Relaxed crystal structures

Bi2O2Te (I4/mmm), relaxed in r2SCAN+rVV10:
{"group": "I4/mmm", "cell": {"a": 3.974, "c": 12.68}, "sites": [["Bi", "4e", 0, 0, 0.3466], ["O", "4d", 0, 0.5, 0.25], ["Te", "2a", 0, 0, 0]]}

In2BiTe (R-3m), relaxed in r2SCAN+rVV10:
{"group": "R-3m", "cell": {"a": 4.355, "c": 21.745}, "sites": [["In", "6c", 0, 0, 0.2514], ["Bi", "3a", 0, 0, 0], ["Te", "3b", 0, 0, 0.5]]}

CsSc3Te4 (P63/mmc), relaxed in r2SCAN+rVV10:
{"group": "P6_3/mmc", "cell": {"a": 4.222, "c": 31.033}, "sites": [["Cs", "2c", "1/3", "2/3", 0.25], ["Sc", "2a", 0, 0, 0], ["Sc", "4f", "1/3", "2/3", 0.608], ["Te", "4e", 0, 0, 0.1596], ["Te", "4f", "1/3", "2/3", 0.0535]]}

Sc3Te4 (R-3m), relaxed in r2SCAN+rVV10:
{"group": "R-3m", "cell": {"a": 4.113, "c": 40.846}, "sites": [["Sc", "3a", 0, 0, 0], ["Sc", "6c", 0, 0, 0.4218], ["Te", "6c", 0, 0, 0.1263], ["Te", "6c", 0, 0, 0.2909]]}

BiThTe (P4/nmm), relaxed in r2SCAN+rVV10:
{"group": "P4/nmm", "origin": 2, "cell": {"a": 4.504, "c": 9.191}, "sites": [["Bi", "2a", 0.75, 0.25, 0], ["Th", "2c", 0.25, 0.25, 0.274], ["Te", "2c", 0.25, 0.25, 0.6317]]}

Sc5Sn2Bi2 (Cmce), relaxed in r2SCAN+rVV10:
{"group": "Cmce", "cell": {"a": 14.64, "b": 7.755, "c": 7.761}, "sites": [["Sc", "4a", 0, 0, 0], ["Sc", "16g", 0.131, 0.1615, 0.3375], ["Sn", "8f", 0, 0.1405, 0.6393], ["Bi", "8d", 0.2043, 0, 0]]}

Pr2BiTe (I41/amd), relaxed in r2SCAN+rVV10:
{"group": "I4_1/amd", "origin": 2, "cell": {"a": 6.451, "c": 12.924}, "sites": [["Pr", "8e", 0, 0.25, 0.1233], ["Bi", "4a", 0, 0.75, 0.125], ["Te", "4b", 0, 0.25, 0.375]]}

Sc6NiTe2 (P-62m), relaxed in r2SCAN+rVV10:
{"group": "P-62m", "cell": {"a": 7.726, "c": 3.729}, "sites": [["Sc", "3f", 0.3921, 0, 0], ["Sc", "3g", 0.7626, 0, 0.5], ["Ni", "1a", 0, 0, 0], ["Te", "2d", "1/3", "2/3", 0.5]]}
